Relaxed point defects in BiCoC3O3 (I41/amd)

Each is one defect in a periodic cell, named by the atoms that it adds and removes. Nearby atoms may have rearranged, and its site needn't be the most stable one. Unless it was free, the lattice is the bulk crystal's, which may come from another functional.

B in place of one C atom (BBi32C95Co32O96, atomic moments summing to 0.9 μB), relaxed in r2SCAN+rVV10:
256
Lattice="15.3142 0 -9.0336 0 -15.3142 -9.0336 0 15.3142 -9.0336" pbc="T T T"
Co 15.28 1.638 -25.195
C 13.873 0.596 -25.113
O 13.005 -0.162 -25.016
Co 13.106 -3.81 -22.955
O 11.298 1.54 -22.802
Bi 15.294 -5.44 -22.704
C 12.075 -2.415 -22.661
Bi 15.29 -2.166 -22.734
Bi 15.287 2.224 -22.585
C 12.05 2.397 -22.616
O 11.327 -1.549 -22.49
Bi 15.289 5.45 -22.525
Co 13.096 3.785 -22.283
O 9.703 3.794 -21.302
Co 7.671 -1.641 -20.674
O 13.054 -7.761 -20.46
O 13.064 0.218 -20.499
C 13.258 3.806 -20.528
O 13.085 7.447 -20.483
Bi 9.306 -3.83 -20.423
C 6.295 -0.588 -20.36
C 9.057 -0.6 -20.363
C 13.912 -7.005 -20.286
C 13.916 -0.545 -20.322
C 13.934 8.211 -20.288
Bi 13.667 -3.778 -20.24
O 5.452 0.183 -20.179
O 9.91 0.161 -20.182
C 9.711 3.808 -20.143
Co 15.299 -5.966 -19.98
Co 15.302 -1.586 -20.017
O 13.295 3.794 -19.374
O 15.299 -9.38 -19.088
O 15.311 5.798 -18.992
Co 9.889 3.824 -18.399
Co 5.526 3.851 -18.432
O 3.699 -1.604 -18.269
O 11.661 -6.065 -18.202
C 15.305 -5.817 -18.233
O 11.639 -1.577 -18.191
Bi 7.697 2.196 -18.159
Bi 7.714 5.478 -18.155
O 11.59 9.217 -18.222
C 15.29 13.438 -18.208
B 15.289 -13.535 -18.056
C 10.808 -10.067 -18.112
C 4.447 -2.46 -18.052
C 10.927 2.441 -18.066
C 4.474 2.469 -18.139
C 10.933 5.208 -18.089
Bi 7.669 -5.472 -17.966
C 10.903 -5.211 -18.017
C 10.889 -2.44 -18.011
Bi 7.664 -2.197 -17.956
O 3.714 1.614 -17.968
C 10.841 10.08 -18.04
C 15.292 -9.417 -17.932
O 11.549 -9.202 -17.907
O 11.682 1.586 -17.867
O 11.691 6.064 -17.91
Co 5.483 -3.84 -17.712
Co 9.855 -3.831 -17.704
O 15.311 -5.852 -17.076
O 15.267 13.422 -17.05
O 2.042 -3.846 -16.84
O 13.329 -3.791 -16.813
O 13.234 11.424 -16.826
Co 15.288 -9.302 -16.185
C 1.367 0.589 -16.087
Bi 13.662 -11.515 -16.006
C 5.628 -3.824 -15.964
C 9.679 -3.835 -15.959
O 2.231 -0.176 -16
O 5.446 -0.159 -15.976
Bi 1.589 3.795 -16.014
C 9.655 11.492 -15.983
C 13.899 -8.26 -15.871
O 5.385 -7.499 -15.919
O 9.863 -7.496 -15.937
O 9.919 -0.16 -15.9
O 5.439 7.814 -15.934
O 9.916 7.819 -15.901
C 9.009 -8.257 -15.762
C 6.298 0.598 -15.775
Bi 13.701 3.809 -15.787
C 6.295 7.058 -15.751
C 13.94 7.055 -15.801
Bi 9.257 -11.487 -15.727
C 6.24 -8.259 -15.742
O 13.045 -7.502 -15.69
C 2.014 -3.829 -15.682
C 13.316 -3.814 -15.654
C 9.063 0.6 -15.731
C 13.955 0.598 -15.683
Bi 6.044 3.831 -15.711
Bi 9.322 3.83 -15.682
C 9.062 7.06 -15.724
C 13.256 11.461 -15.669
O 13.086 7.821 -15.639
O 13.099 -0.166 -15.52
Co 7.628 -9.302 -15.447
Co 7.674 1.644 -15.44
Co 7.675 6.014 -15.43
O 5.602 -3.81 -14.807
O 9.676 -3.836 -14.801
O 9.671 11.506 -14.825
O 7.628 -5.831 -14.575
O 7.65 -1.818 -14.57
O 7.655 9.483 -14.56
O 7.646 13.524 -14.544
Co 2.163 -3.804 -13.935
Co 13.13 -3.844 -13.91
O 3.955 1.536 -13.798
C 7.661 -13.52 -13.725
C 7.662 -9.474 -13.701
O 11.309 -9.262 -13.697
C 7.648 1.827 -13.696
C 7.639 5.832 -13.686
O 3.952 6.047 -13.727
O 11.351 6.08 -13.668
O 3.996 -9.234 -13.642
C 3.203 -5.184 -13.599
C 12.089 -5.23 -13.607
C 12.085 -2.465 -13.582
C 3.194 -2.41 -13.634
O 11.354 1.612 -13.607
C 3.206 2.393 -13.604
C 3.232 10.082 -13.602
C 12.065 10.125 -13.586
C 12.049 -10.131 -13.523
O 3.941 -1.545 -13.454
C 3.212 5.179 -13.545
C 3.24 -10.082 -13.418
O 11.333 -6.086 -13.422
O 3.958 -6.037 -13.399
C 7.628 -5.835 -13.417
C 7.639 -1.816 -13.412
O 11.322 -1.617 -13.388
C 12.109 2.464 -13.399
C 12.102 5.23 -13.439
O 3.989 9.225 -13.423
O 11.308 9.272 -13.393
C 7.659 9.479 -13.402
C 7.659 13.512 -13.387
Co 2.165 3.782 -13.263
Co 13.138 3.855 -13.074
O 7.686 -13.534 -12.568
O 7.698 -9.47 -12.544
O 7.628 1.839 -12.538
O 7.6 5.822 -12.529
O 5.699 -11.478 -12.301
O 5.543 3.8 -12.282
O 9.655 3.856 -12.317
Co 7.631 -6.012 -11.672
Co 7.627 -1.64 -11.667
Co 7.66 9.301 -11.657
O 2.215 0.225 -11.484
C 2.03 3.808 -11.505
O 2.221 7.44 -11.45
O 2.232 -7.758 -11.427
C 6.253 -7.063 -11.361
C 9.022 -7.046 -11.36
Bi 5.989 -3.829 -11.409
Bi 9.268 -3.828 -11.416
C 6.242 -0.596 -11.363
C 9.006 -0.591 -11.35
O 13.055 0.089 -11.426
C 6.269 8.266 -11.351
Bi 6.028 11.489 -11.4
C 2.042 -11.403 -11.316
C 1.372 -7.003 -11.254
C 1.367 -0.541 -11.302
C 13.269 3.905 -11.327
C 1.376 8.207 -11.256
C 9.037 8.249 -11.349
O 5.404 -7.826 -11.177
O 9.882 -7.798 -11.175
Bi 13.672 -3.868 -11.188
Bi 1.618 -3.778 -11.215
C 13.925 -0.645 -11.23
O 5.388 0.166 -11.186
O 9.854 0.174 -11.165
C 9.63 3.86 -11.16
O 5.408 7.511 -11.177
O 9.887 7.485 -11.168
Bi 1.638 11.449 -11.183
C 5.701 -11.469 -11.144
C 5.566 3.815 -11.124
Co 15.31 -1.693 -10.916
Co -0.001 9.255 -10.937
O 2.024 3.803 -10.351
O 2.062 -11.354 -10.16
O 15.302 1.85 -10.248
O 13.227 3.957 -10.172
O 0.002 1.77 -9.88
Co 5.414 3.827 -9.377
Co 9.784 3.855 -9.413
O 3.637 -6.065 -9.175
C 0.001 -1.738 -9.234
O 3.651 -1.577 -9.191
O 11.617 -1.621 -9.248
Bi 7.61 2.202 -9.152
O 3.698 9.224 -9.181
C 0 9.439 -9.192
C 4.497 -10.071 -9.077
C 10.829 2.468 -9.126
C 4.372 5.212 -9.063
Bi 7.594 5.477 -9.139
C 4.394 -5.208 -8.996
C 10.859 -2.469 -9.035
C 4.403 -2.437 -9.004
O 11.585 1.608 -8.963
C 4.379 2.441 -9.049
C 4.449 10.083 -8.993
O 3.753 -9.207 -8.88
Bi 7.622 -5.471 -8.948
Bi 7.63 -2.193 -8.947
O 3.626 1.584 -8.858
O 3.616 6.068 -8.881
C 0.005 5.808 -8.8
Co 5.44 -3.826 -8.689
Co 9.81 -3.841 -8.697
C 0.013 1.783 -8.721
O 0.015 -1.721 -8.077
O 0.001 9.452 -8.034
O 1.993 -3.8 -7.771
Co 0.01 6.01 -7.058
O 9.852 -0.172 -6.98
Co 0.019 1.636 -6.975
C 5.619 -3.822 -6.943
O 5.389 -0.167 -6.901
C 1.368 -8.27 -6.834
C 9.005 0.591 -6.778
C 1.391 7.06 -6.766
O 2.23 -7.521 -6.651
C 1.403 0.602 -6.652
C 6.243 0.595 -6.731
Bi 1.643 3.814 -6.743
Bi 5.986 3.825 -6.662
C 2.006 -3.819 -6.613
O 2.241 7.829 -6.603
O 2.26 -0.16 -6.49
Co 7.631 1.637 -6.438
O 5.625 -3.819 -5.785
Co 2.19 -3.846 -4.869
Bi 0.002 -5.481 -4.619
Bi 0.003 -2.207 -4.6
C 3.233 -2.467 -4.535
O 3.982 1.615 -4.546
O 3.994 -1.618 -4.335
C 3.228 2.469 -4.344
Bi 0.009 5.492 -4.33
Bi 0.01 2.216 -4.166
Co 2.196 3.861 -4.028
O 2.257 0.09 -2.366
C 1.386 -0.646 -2.178

Rh in place of one Bi atom (Bi15C48Co16O48Rh, charge -2), relaxed in r2SCAN+rVV10:
128
Lattice="-7.6571 -7.6571 -4.5168 7.6571 -7.6571 4.5168 -7.6571 -7.6571 13.5504" pbc="T T T"
O -5.487 -8.467 -2.577
C -6.188 -7.54 -2.639
Co -5.453 -11.63 -0.36
O -3.967 -6.065 -0.324
C -4.466 -10.2 -0.109
Bi -7.68 -9.957 -0.106
C -4.62 -5.125 -0.1
C -0.303 -1.871 -0.149
C -4.382 -12.99 -0.033
O -3.759 -9.29 0.008
C -0.089 -9.471 0.075
C 0.289 -13.493 0.199
O -0.023 -5.829 0.97
O -0.434 -1.919 0.998
O -2.156 -4.124 1.319
O 1.976 -3.857 1.264
Co -0.037 -9.195 1.795
Co 0.551 -13.747 1.889
O -5.469 -7.501 1.954
Bi 1.761 -11.308 2.097
C 1.351 -8.184 2.13
Bi -1.783 -11.279 2.176
C -6.295 -8.275 2.177
C -1.405 -8.188 2.199
O 2.242 -7.468 2.34
Bi -9.258 -11.534 2.396
Bi -5.958 -11.531 2.357
O -2.278 -7.46 2.443
C 1.99 -3.934 2.423
C -2.098 -4.047 2.471
Co -7.634 -9.351 2.581
Co -7.62 -13.706 2.72
C -0.366 -14.171 3.475
Rh -0.017 -12.303 3.802
O -0.893 -15.075 4.067
Co -2.225 -3.941 4.217
C -7.552 -9.49 4.321
O -3.774 -13.72 4.359
C -7.625 -13.5 4.451
C -3.156 -12.746 4.522
O 4.199 -9.161 4.507
O -4.305 -9.078 4.499
Bi 0.005 -5.578 4.495
C -12.097 -12.891 4.602
C 3.364 -9.968 4.616
C -3.483 -9.895 4.624
Bi -0.071 -9.718 4.645
C -3.29 -5.285 4.582
O -3.966 -16.966 4.67
O 4.061 -6.16 4.67
Co 2.241 -11.276 4.819
Co -2.374 -11.218 4.845
O -4.09 -6.098 4.786
O -7.517 -9.463 5.481
O -7.648 -13.496 5.612
O -9.638 -11.423 5.702
O -5.644 -11.564 5.849
C -2.047 -11.351 6.544
C 1.991 -11.378 6.536
C -9.008 -15.933 6.7
C -6.247 -15.935 6.726
O -2.27 -15.229 6.805
O -2.282 -7.768 6.826
O 2.335 -7.785 6.773
C -6.242 -7.075 6.788
C -1.388 -15.97 6.868
O -9.856 -15.166 6.881
O -5.403 -15.169 6.926
C -9.646 -11.445 6.86
C 1.444 -7.067 6.934
C -5.639 -11.524 7.003
C -1.374 -7.063 6.958
O -5.404 -7.824 7.06
O -1.97 -11.489 7.702
O 1.981 -11.487 7.698
O 0.068 -13.585 8.009
O 0.023 -9.459 8.009
Co -9.856 -11.467 8.597
Co -5.488 -11.496 8.755
O -3.708 -16.899 8.916
Bi -7.696 -13.119 8.925
C -10.894 -12.869 8.856
O -11.614 -13.763 8.985
C 4.435 -10.181 9.013
Bi -7.676 -9.849 8.951
O -3.674 -6.094 9.005
C -4.456 -17.768 9.067
Bi -7.687 -17.542 9.099
C -4.448 -12.873 9.085
C -4.44 -10.123 9.08
C 0.071 -13.565 9.16
C 0.034 -9.473 9.163
O -3.686 -13.723 9.279
O -3.672 -9.279 9.279
Co -5.488 -19.158 9.366
Co 0.041 -13.704 10.92
Co 0.03 -9.318 10.913
C -9.751 -19.209 11.022
C -5.662 -19.117 11.111
O -10.012 -15.502 11.074
O -5.565 -15.496 11.104
Bi -1.592 -11.523 11.081
C -1.34 -14.752 11.191
Bi 1.666 -11.509 11.156
O -5.537 -7.546 11.204
O -2.192 -15.521 11.349
C -9.175 -14.734 11.291
C -6.419 -14.74 11.305
Bi -9.466 -11.502 11.347
Bi -6.161 -11.496 11.449
C -6.403 -8.289 11.402
Co -7.792 -13.693 11.621
Co -7.807 -9.316 11.66
O -9.776 -19.232 12.175
O -5.634 -19.074 12.265
O -7.795 -17.195 12.462
O -7.641 -21.144 12.612
O -3.972 -9.305 13.143
O -4.037 -13.732 13.228
C -3.219 -17.713 13.385
C -7.753 -13.51 13.368
C -3.261 -12.899 13.442
C -3.233 -10.154 13.414
O -3.929 -16.809 13.51
Bi -0.012 -13.147 13.625
Co -2.212 -11.533 13.783
O -2.285 -15.08 15.592
C -1.482 -15.882 15.814

Rh in place of one Bi atom (Bi15C48Co16O48Rh, charge -4), loosely relaxed in r2SCAN+rVV10:
128
Lattice="-7.6571 -7.6571 -4.5168 7.6571 -7.6571 4.5168 -7.6571 -7.6571 13.5504" pbc="T T T"
O -6.003 -7.345 -0.742
Co -5.477 -11.4 -0.268
O -3.461 -5.824 -0.171
Bi -7.793 -9.862 -0.09
C -4.112 -4.858 -0.104
C -4.41 -12.772 0.001
C -4.52 -9.971 0.086
O -3.814 -9.072 0.262
C -0.41 -13.785 0.884
O 0.056 -1.581 1.033
O 0.339 -5.606 1.072
O -1.743 -3.879 1.295
O 2.144 -3.53 1.356
Bi -1.536 -11.151 1.732
Co 0.211 -9.011 1.712
C 1.616 -8.024 2.004
C -1.196 -8.037 2.082
Bi 1.681 -11.35 2.151
O 2.521 -7.318 2.185
O -5.554 -7.521 2.325
O -2.084 -7.321 2.309
Bi -9.401 -11.57 2.36
Bi -6.09 -11.421 2.435
C -6.439 -8.256 2.402
C -1.905 -3.931 2.439
C 2.066 -3.644 2.504
Co -0.367 -13.343 2.56
Co -7.836 -9.315 2.616
Co -7.661 -13.673 2.68
C -1.765 -14.196 3.306
C 0.89 -14.229 3.338
O -2.183 -15.289 3.507
C -3.002 -10.732 3.94
Co -2.263 -12.303 4.058
O -3.657 -9.764 4.064
Co -2.24 -3.97 4.157
C -7.666 -13.501 4.423
C -12.076 -12.977 4.371
C -7.959 -9.51 4.351
C -3.232 -5.402 4.418
Bi 0.654 -9.321 4.458
Bi 0.053 -5.488 4.471
C -3.647 -13.167 4.62
Co 2.597 -11.083 4.625
O -3.955 -6.289 4.575
Rh 0.175 -11.897 4.742
O 4.01 -5.974 4.652
O -4.599 -13.743 4.947
C 3.686 -9.796 5.014
O 4.5 -8.984 5.212
O -8.056 -9.536 5.504
O -7.607 -13.521 5.578
O -5.797 -11.247 5.733
C -1.432 -11.846 5.813
O -9.765 -11.776 5.876
C 1.629 -11.713 6.129
C -9.076 -15.965 6.415
O -2.468 -15.267 6.545
O -9.971 -15.233 6.497
C -6.245 -16.091 6.646
O -2.145 -7.903 6.592
C -6.392 -7.181 6.569
O -5.527 -7.945 6.691
C -1.578 -15.971 6.752
C -1.326 -7.122 6.827
O -1.92 -11.584 6.859
C -5.754 -11.408 6.885
O 2.458 -7.538 6.905
O -5.341 -15.447 6.979
C -9.716 -11.77 7.036
C 1.484 -6.919 6.981
O 1.804 -11.964 7.276
O 0.149 -9.603 7.849
O -0.383 -13.649 7.966
Co -5.44 -11.517 8.597
O -3.656 -6.175 8.682
Co -9.896 -11.708 8.774
C -4.339 -10.184 8.825
O -11.639 -16.678 8.927
C -4.439 -12.934 8.851
C 4.258 -10.326 8.891
O -3.509 -9.374 8.898
C -10.853 -17.524 9.042
Bi -7.76 -17.101 8.965
O -3.622 -17.003 9.004
O -3.648 -13.772 8.993
Bi -7.761 -13.56 9.037
Bi -7.683 -9.962 8.962
C 0.074 -9.571 9.003
O 3.411 -9.546 9.005
C -4.423 -17.846 9.07
C -0.263 -13.619 9.115
C -10.936 -13.049 9.216
Co -5.43 -19.264 9.254
O -11.733 -13.846 9.491
Co -0.018 -9.351 10.738
Co -0.124 -13.799 10.849
C -5.736 -19.4 10.971
C -9.512 -19.069 10.994
Bi 1.565 -11.621 11.116
Bi -1.656 -11.5 11.108
O -5.434 -7.409 11.135
O -5.255 -15.359 11.174
C -1.5 -14.778 11.305
Bi -5.976 -11.408 11.281
C -6.274 -8.185 11.329
C -6.144 -14.648 11.391
Bi -9.212 -11.479 11.435
O -9.814 -15.506 11.612
O -2.357 -15.509 11.581
C -8.947 -14.736 11.638
Co -7.629 -9.233 11.681
Co -7.554 -13.673 11.763
O -5.818 -19.577 12.117
O -9.43 -19.218 12.144
O -7.345 -17.158 12.395
O -7.998 -21.691 13.301
O -4.045 -13.483 13.384
C -7.613 -9.346 13.427
C -3.252 -17.952 13.485
C -7.395 -16.973 13.541
C -7.421 -13.369 13.472
Bi -0.034 -13.107 13.528
C -3.27 -12.632 13.533
O -3.996 -17.065 13.557
Co -2.194 -11.283 13.806
O -2.218 -15.141 15.606
C -1.364 -15.896 15.825

V in place of one Bi atom (Bi15C48Co16O48V, charge -2), loosely relaxed in r2SCAN+rVV10:
128
Lattice="-7.6571 -7.6571 -4.5168 7.6571 -7.6571 4.5168 -7.6571 -7.6571 13.5504" pbc="T T T"
O -5.342 -7.838 -2.008
C -6.107 -6.961 -2.034
Co -5.508 -11.618 -0.375
O -0.694 -14.134 -0.253
O -3.769 -5.693 -0.298
Bi -7.744 -9.946 -0.182
C -4.464 -10.243 -0.067
C -4.469 -4.788 -0.069
O -3.694 -9.392 0.084
C -0.411 -13.9 0.855
O 0.037 -5.674 0.933
O -0.112 -1.719 0.94
O -1.982 -3.92 1.246
O 2.016 -3.758 1.251
Co 0.108 -9.058 1.503
O -5.611 -7.491 1.635
C 1.493 -8.031 1.806
C -1.317 -8.121 1.87
Bi -1.41 -11.326 1.979
C -6.407 -8.258 1.975
O 2.364 -7.297 2.038
Bi 1.755 -11.277 2.116
O -2.231 -7.441 2.112
Bi -9.354 -11.486 2.334
Bi -6.042 -11.505 2.336
Co 0.242 -13.489 2.419
C -2.04 -3.941 2.401
C 1.975 -3.872 2.407
Co -7.695 -9.333 2.514
Co -7.721 -13.651 2.734
C -0.702 -14.104 3.875
O -3.835 -13.217 4.077
Co -2.279 -3.925 4.138
O -1.313 -15.09 4.165
C -7.524 -9.447 4.249
C -3.082 -12.347 4.278
Bi 0.133 -9.352 4.32
C -3.362 -5.272 4.446
C -7.699 -13.419 4.46
Co -1.968 -11.061 4.513
Bi -0.065 -5.572 4.481
C 3.151 -5.373 4.455
O -4.097 -17.012 4.589
V 0.022 -12.22 4.553
O 3.886 -6.248 4.629
O -4.177 -6.074 4.63
C -12.09 -12.85 4.678
C -3.138 -9.77 4.705
O -4.006 -8.992 4.7
Co 2.191 -11.071 4.779
C 3.363 -9.819 5.143
O 4.237 -9.075 5.318
O -7.427 -9.398 5.405
O -7.662 -13.427 5.622
O -9.603 -11.349 5.665
O -5.515 -11.504 5.768
C -1.079 -12.346 6.128
C 1.393 -11.601 6.299
C -6.278 -15.985 6.628
C -9.02 -15.989 6.699
O -5.444 -15.201 6.799
C -9.621 -11.44 6.82
C -1.498 -16.005 6.88
O -2.437 -15.338 6.868
O -9.863 -15.218 6.894
C -5.547 -11.516 6.922
O -2.379 -7.716 6.854
O 2.224 -7.772 7.008
C -6.206 -7.123 7.035
C -1.473 -7.01 6.978
C 1.335 -7.037 7.046
O -1.612 -12.427 7.183
O -5.344 -7.856 7.274
O 1.505 -11.696 7.47
O -0.279 -9.573 7.992
O 0.365 -14.01 8.262
Co -9.838 -11.51 8.556
Co -5.434 -11.532 8.679
O -11.673 -16.89 8.812
Bi -7.644 -13.149 8.868
C -10.848 -12.924 8.855
C 4.334 -10.198 8.927
Bi -7.63 -9.899 8.864
O -11.561 -13.814 9.034
C -4.407 -12.924 9.008
C -4.357 -10.188 9.017
Bi -7.702 -17.519 9.11
O -3.783 -16.87 9.073
C -0.124 -9.576 9.136
O -3.639 -6.025 9.07
C -4.516 -17.75 9.232
O -3.655 -13.774 9.228
O -3.567 -9.372 9.242
C 0.229 -13.81 9.384
Co -5.534 -19.167 9.471
Co -0.002 -9.387 10.887
C -9.755 -19.235 11.061
O -5.49 -15.446 11.112
Co 0.065 -13.788 11.137
Bi -1.585 -11.596 11.128
C -5.801 -19.325 11.202
O -9.964 -15.476 11.163
Bi 1.653 -11.542 11.242
O -5.53 -7.454 11.172
C -1.345 -14.813 11.332
C -9.119 -14.703 11.324
C -6.355 -14.7 11.297
Bi -9.403 -11.484 11.305
C -6.371 -8.237 11.321
O -2.214 -15.573 11.411
Bi -6.083 -11.477 11.376
Co -7.732 -13.655 11.597
Co -7.736 -9.309 11.578
O -9.735 -19.341 12.211
O -7.686 -17.253 12.204
O -5.905 -19.527 12.337
O -4.047 -13.689 13.184
C -3.249 -17.79 13.311
C -7.688 -13.411 13.334
C -7.767 -9.437 13.337
C -7.601 -17.076 13.356
O -4.009 -16.923 13.392
C -3.291 -12.852 13.444
C -3.265 -10.092 13.52
Bi -0.057 -13.149 13.771
Co -2.247 -11.495 13.827
O -2.337 -15.228 15.489
C -1.475 -15.962 15.73

V in place of one Bi atom (Bi15C48Co16O48V, charge -1, atomic moments summing to 2.6 μB), relaxed in r2SCAN+rVV10:
128
Lattice="-7.6571 -7.6571 -4.5168 7.6571 -7.6571 4.5168 -7.6571 -7.6571 13.5504" pbc="T T T"
C -6.215 -7.011 -2.221
O -5.407 -7.837 -2.095
Co -5.448 -11.506 -0.387
Bi -7.691 -9.916 -0.171
O -3.79 -6.059 -0.208
C -4.37 -12.87 -0.09
C -4.439 -10.106 -0.04
C -4.521 -5.186 0.029
C 0.117 -9.459 0.105
O -3.711 -9.234 0.172
C -0.148 -13.617 0.294
O 0.192 -5.85 0.957
O -0.211 -1.719 0.981
O -1.94 -4.039 1.209
O 1.986 -3.675 1.236
Co 0.066 -9.218 1.834
Co 0.059 -13.634 2.036
O -5.564 -7.419 1.998
C -1.324 -8.194 2.132
Bi -1.561 -11.405 2.217
Bi 1.667 -11.45 2.238
C -6.377 -8.218 2.198
C 1.46 -8.224 2.197
Bi -9.292 -11.539 2.308
Bi -6.004 -11.446 2.327
O -2.188 -7.44 2.314
O 2.339 -7.502 2.429
C -1.977 -3.995 2.365
C 2.015 -3.769 2.392
Co -7.72 -9.307 2.529
Co -7.598 -13.664 2.631
C -1.2 -14.56 2.784
O -1.968 -15.295 3.27
Co -2.186 -3.94 4.106
C -7.747 -9.452 4.275
O -4.035 -9.159 4.344
C -7.567 -13.489 4.372
Bi 0.056 -5.531 4.411
C -3.219 -5.321 4.45
O -3.992 -13.535 4.494
C -12.112 -12.939 4.527
V -0.008 -12.749 4.515
O -4.085 -17.092 4.566
C -3.178 -12.717 4.631
C -3.256 -9.984 4.586
Bi 0.062 -9.756 4.59
O 4.144 -9.268 4.62
O 4.073 -6.043 4.598
O -3.983 -6.164 4.661
C 3.34 -10.093 4.761
Co 2.201 -11.425 4.943
Co -2.163 -11.325 4.911
O -7.786 -9.429 5.433
O -7.535 -13.513 5.531
O -9.664 -11.599 5.733
O -5.692 -11.335 5.762
O -2.349 -15.227 6.545
C 1.891 -11.594 6.646
C -1.895 -11.354 6.63
C -1.473 -15.961 6.714
C -8.995 -15.922 6.702
O -2.18 -7.828 6.726
O 2.402 -7.683 6.684
C -6.322 -7.094 6.704
C -6.23 -15.954 6.775
C 1.491 -6.99 6.845
O -9.843 -15.151 6.869
C -9.672 -11.568 6.891
C -5.666 -11.395 6.916
O -5.472 -7.86 6.878
C -1.314 -7.074 6.872
O -5.374 -15.203 6.98
O 1.861 -11.719 7.804
O -1.885 -11.363 7.796
O -0.196 -13.64 8.029
O 0.191 -9.396 8.034
Co -9.857 -11.53 8.633
Co -5.481 -11.455 8.662
O -11.622 -16.877 8.794
Bi -7.643 -13.129 8.902
C -4.411 -12.825 8.939
C 4.379 -10.245 8.904
Bi -7.706 -9.86 8.91
O -3.694 -6.133 8.851
O -3.665 -16.992 8.951
C -10.87 -12.931 8.975
C -4.454 -10.073 9.016
C -4.436 -17.84 9.113
Bi -7.638 -17.536 9.132
O -3.63 -13.664 9.102
O -11.591 -13.81 9.179
C -0.121 -13.583 9.18
C 0.118 -9.446 9.186
O -3.709 -9.216 9.24
Co -5.494 -19.22 9.382
Co -0.05 -13.704 10.932
Co 0.041 -9.318 10.936
O -5.393 -15.434 11.02
C -5.689 -19.314 11.126
C -9.68 -19.082 11.098
Bi -1.633 -11.475 11.148
O -9.857 -15.541 11.196
C -6.26 -14.701 11.249
Bi 1.629 -11.547 11.169
O -5.534 -7.458 11.187
C -9.021 -14.756 11.349
C -1.438 -14.723 11.277
Bi -9.345 -11.534 11.368
Bi -6.06 -11.46 11.379
C -6.371 -8.242 11.351
O -2.3 -15.469 11.479
Co -7.647 -13.684 11.611
Co -7.738 -9.314 11.625
O -5.712 -19.412 12.278
O -9.662 -19.031 12.252
O -7.495 -17.155 12.495
O -7.937 -21.312 12.692
C -3.279 -17.816 13.401
O -4.054 -13.667 13.385
C -7.559 -13.513 13.356
C -7.807 -9.436 13.378
O -4.056 -16.967 13.516
C -3.22 -10.08 13.524
Bi -0.054 -13.153 13.641
C -3.273 -12.834 13.568
Co -2.202 -11.471 13.867
O -2.336 -15.227 15.541
C -1.474 -15.962 15.774

V in place of one Bi atom (Bi15C48Co16O48V, charge +1, atomic moments summing to 0.9 μB), loosely relaxed in r2SCAN+rVV10:
128
Lattice="-7.6571 -7.6571 -4.5168 7.6571 -7.6571 4.5168 -7.6571 -7.6571 13.5504" pbc="T T T"
C -6.196 -6.961 -2.103
O -5.391 -7.773 -1.944
O -1.971 -11.539 -1.132
Co -5.54 -11.562 -0.396
Bi -7.796 -10.01 -0.356
C -4.537 -10.154 -0.055
O -3.827 -6.062 -0.112
C -4.48 -12.913 0.002
C -4.556 -5.177 0.013
C 0.024 -9.392 0.062
O -3.807 -9.289 0.179
C 0.064 -13.584 0.31
O 0.045 -5.813 0.981
O 0.007 -1.748 0.984
O -2.045 -3.936 1.116
O 2.044 -3.852 1.212
C -7.204 -7.857 1.511
Co 0.032 -9.204 1.806
Co 0.106 -13.553 2.083
Bi -1.533 -11.403 2.112
Bi 1.695 -11.339 2.088
C -1.387 -8.196 2.076
C 1.421 -8.161 2.116
Bi -9.45 -11.533 2.211
O -2.296 -7.499 2.233
Bi -6.194 -11.397 2.284
Co -7.926 -9.18 2.315
O 2.3 -7.439 2.322
C -2.085 -3.992 2.272
C 2.014 -3.898 2.367
C -1.227 -14.599 2.519
Co -7.738 -13.633 2.592
O -2.043 -15.38 2.767
C -7.559 -9.267 4.046
Co -2.302 -4.007 4.011
C -7.766 -13.482 4.346
C -3.345 -5.399 4.31
O -3.844 -13.715 4.351
Bi -0.064 -5.59 4.358
C -3.029 -12.918 4.523
V 0.149 -12.783 4.47
Bi 0.023 -9.698 4.515
O -3.888 -9.408 4.538
O -4.115 -6.248 4.457
O 4.003 -9.229 4.595
C -11.993 -12.804 4.718
C -3.114 -10.245 4.699
C 3.242 -10.086 4.7
Co -1.924 -11.581 4.841
Co 2.071 -11.441 4.829
O 3.961 -6.069 4.769
O -7.325 -9.213 5.175
O 0.567 -14.467 5.449
O -7.775 -13.541 5.5
O -5.621 -11.589 5.744
O -9.442 -11.236 5.719
C -1.644 -11.709 6.568
C 1.778 -11.527 6.557
O -2.272 -7.834 6.627
O -2.782 -15.399 6.707
O 2.198 -7.746 6.701
C -1.848 -16.071 6.773
C -9.054 -15.989 6.821
C -6.323 -15.894 6.79
C -1.437 -7.056 6.812
C -5.585 -11.553 6.902
C -9.511 -11.345 6.87
C 1.329 -6.997 6.851
O -9.914 -15.238 7
O -5.538 -15.06 6.957
C -6.149 -7.066 6.971
O -5.265 -7.795 7.13
O -1.642 -11.778 7.72
O 1.734 -11.593 7.708
O -0.057 -9.41 8.113
O 0.163 -13.822 8.26
Co -5.372 -11.519 8.644
Co -9.749 -11.444 8.608
C 4.286 -10.289 8.8
Bi -7.589 -13.121 8.901
C -10.8 -12.827 8.906
C -4.274 -10.172 8.932
Bi -7.533 -9.85 8.905
O -11.612 -16.918 9.016
C -4.335 -12.901 8.987
O 3.522 -9.435 8.955
O -3.532 -5.958 9.039
O -3.684 -16.835 9.103
O -11.567 -13.668 9.12
O -3.466 -9.362 9.106
Bi -7.632 -17.504 9.236
O -3.568 -13.741 9.198
C -4.419 -17.712 9.265
C -0.024 -9.481 9.269
C 0.133 -13.68 9.408
Co -5.434 -19.122 9.55
Co 0.005 -9.347 11.018
O -5.321 -7.525 11.143
O -9.898 -15.402 11.199
O -5.359 -15.44 11.203
Co 0.097 -13.729 11.155
C -9.635 -19.172 11.258
C -5.65 -19.143 11.286
C -9.016 -14.667 11.341
C -6.227 -14.689 11.347
Bi -1.583 -11.56 11.312
Bi -9.234 -11.464 11.33
Bi 1.681 -11.491 11.345
C -6.188 -8.269 11.324
C -1.288 -14.779 11.423
Bi -5.942 -11.486 11.362
O -2.146 -15.547 11.536
Co -7.615 -13.642 11.632
Co -7.584 -9.298 11.632
O -5.698 -19.167 12.445
O -7.656 -17.085 12.458
O -7.626 -21.305 12.71
C -7.611 -13.462 13.372
C -7.61 -9.452 13.375
C -3.153 -17.739 13.461
O -3.93 -13.735 13.466
O -3.931 -16.909 13.67
C -3.181 -12.881 13.686
C -3.194 -10.114 13.714
Bi 0.06 -13.121 13.839
Co -2.149 -11.497 14.033
O -2.203 -15.188 15.712
C -1.322 -15.926 15.851
